Relaxed crystal structures

Zr3SnC2 (P63/mmc), relaxed in r2SCAN:
{"group": "P6_3/mmc", "cell": {"a": 3.372, "c": 20.011}, "sites": [["Zr", "2a", 0, 0, 0], ["Zr", "4f", "1/3", "2/3", 0.1284], ["Sn", "2b", 0, 0, 0.25], ["C", "4f", "1/3", "2/3", 0.57]]}

ZrNbN2 (P4/nmm), relaxed in r2SCAN:
{"group": "P4/nmm", "origin": 2, "cell": {"a": 3.18, "c": 9.032}, "sites": [["Zr", "2c", 0.25, 0.25, 0.1307], ["N", "2c", 0.25, 0.25, 0.374], ["Nb", "2c", 0.25, 0.25, 0.614], ["N", "2c", 0.25, 0.25, 0.872]]}

Zr3C2As2 (P-3m1), relaxed in r2SCAN:
{"group": "P-3m1", "cell": {"a": 3.435, "c": 11.178}, "sites": [["Zr", "1a", 0, 0, 0], ["Zr", "2d", "1/3", "2/3", 0.2305], ["C", "2d", "2/3", "1/3", 0.1238], ["As", "2c", 0, 0, 0.3988]]}

Zr3Ge2C2 (R-3m), relaxed in r2SCAN:
{"group": "R-3m", "cell": {"a": 3.331, "c": 35.165}, "sites": [["Zr", "3a", 0, 0, 0], ["Zr", "6c", 0, 0, 0.4069], ["C", "6c", 0, 0, 0.2931], ["Ge", "6c", 0, 0, 0.1382]]}

Zr3Ge2C2 (P-3m1), relaxed in r2SCAN:
{"group": "P-3m1", "cell": {"a": 3.333, "c": 11.851}, "sites": [["Zr", "1a", 0, 0, 0], ["Zr", "2d", "1/3", "2/3", 0.2202], ["C", "2d", "2/3", "1/3", 0.1184], ["Ge", "2c", 0, 0, 0.3984]]}

Zr12Ge5C8 (P-62m), relaxed in r2SCAN:
{"group": "P-62m", "cell": {"a": 5.808, "c": 40.372}, "sites": [["Ge", "6i", 0.2811, 0, 0.0301], ["Zr", "6i", 0.6608, 0, 0.0829], ["C", "2e", 0, 0, 0.1122], ["C", "4h", "1/3", "2/3", 0.1125], ["Zr", "6i", 0.332, 0, 0.1472], ["C", "6i", 0.6669, 0, 0.1819], ["Zr", "2e", 0, 0, 0.2115], ["Zr", "4h", "1/3", "2/3", 0.2115], ["Ge", "6i", 0.3344, 0, 0.2647], ["Zr", "2e", 0, 0, 0.318], ["Zr", "4h", "1/3", "2/3", 0.318], ["C", "6i", 0.6667, 0, 0.3476], ["Zr", "6i", 0.3333, 0, 0.3824], ["C", "2e", 0, 0, 0.4171], ["C", "4h", "1/3", "2/3", 0.4171], ["Zr", "6i", 0.6665, 0, 0.4467], ["Ge", "3g", 0.3328, 0, 0.5]]}

Zr9Sn3C8 (R-3m), relaxed in r2SCAN:
{"group": "R-3m", "cell": {"a": 6.712, "c": 70.628}, "sites": [["Sn", "3a", 0, 0, 0], ["Zr", "9e", 0.5, 0, 0], ["C", "6c", 0, 0, 0.3524], ["C", "18h", 0.8312, 0.1688, 0.0195], ["Zr", "6c", 0, 0, 0.2952], ["Zr", "18h", 0.1666, 0.8334, 0.0382], ["C", "6c", 0, 0, 0.0576], ["C", "18h", 0.4996, 0.5004, 0.0578], ["Zr", "6c", 0, 0, 0.4094], ["Zr", "18h", 0.8333, 0.1667, 0.076], ["C", "6c", 0, 0, 0.2366], ["C", "18h", 0.1665, 0.8335, 0.0969], ["Zr", "6c", 0, 0, 0.1135], ["Zr", "18h", 0.5001, 0.4999, 0.1135], ["Sn", "6c", 0, 0, 0.48], ["Sn", "18h", 0.8334, 0.1666, 0.1467]]}

Zr18SnC17 (P-31m), relaxed in r2SCAN:
{"group": "P-31m", "cell": {"a": 5.846, "c": 16.571}, "sites": [["Sn", "1a", 0, 0, 0], ["C", "2c", "1/3", "2/3", 0], ["Zr", "6k", 0.3685, 0, 0.0943], ["C", "6k", 0.6704, 0, 0.1726], ["Zr", "2e", 0, 0, 0.2558], ["Zr", "4h", "1/3", "2/3", 0.2577], ["C", "6k", 0.3328, 0, 0.3363], ["Zr", "6k", 0.667, 0, 0.419], ["C", "1b", 0, 0, 0.5], ["C", "2d", "1/3", "2/3", 0.5]]}

Zr3Si2C2 (P-3m1), relaxed in PBEsol:
{"group": "P-3m1", "cell": {"a": 3.271, "c": 11.693}, "sites": [["Zr", "1a", 0, 0, 0], ["Zr", "2d", "1/3", "2/3", 0.2239], ["C", "2d", "2/3", "1/3", 0.1191], ["Si", "2c", 0, 0, 0.401]]}

Zr15Ge6C10 (P-3m1), relaxed in r2SCAN:
{"group": "P-3m1", "cell": {"a": 3.351, "c": 49.816}, "sites": [["Zr", "1a", 0, 0, 0], ["C", "2d", "2/3", "1/3", 0.0282], ["Zr", "2d", "1/3", "2/3", 0.0522], ["Ge", "2c", 0, 0, 0.0953], ["Zr", "2d", "1/3", "2/3", 0.1386], ["C", "2d", "2/3", "1/3", 0.1625], ["Zr", "2c", 0, 0, 0.1907], ["C", "2d", "1/3", "2/3", 0.2189], ["Zr", "2d", "2/3", "1/3", 0.2428], ["Ge", "2c", 0, 0, 0.2861], ["Zr", "2d", "2/3", "1/3", 0.329], ["C", "2d", "1/3", "2/3", 0.3532], ["Zr", "2c", 0, 0, 0.3812], ["C", "2d", "2/3", "1/3", 0.4094], ["Zr", "2d", "1/3", "2/3", 0.4335], ["Ge", "2c", 0, 0, 0.4758]]}

Zr3Ge2C2 (R-3m), relaxed in PBEsol:
{"group": "R-3m", "cell": {"a": 3.274, "c": 35.976}, "sites": [["Zr", "3a", 0, 0, 0], ["Zr", "6c", 0, 0, 0.2609], ["C", "6c", 0, 0, 0.372], ["Ge", "6c", 0, 0, 0.4662]]}
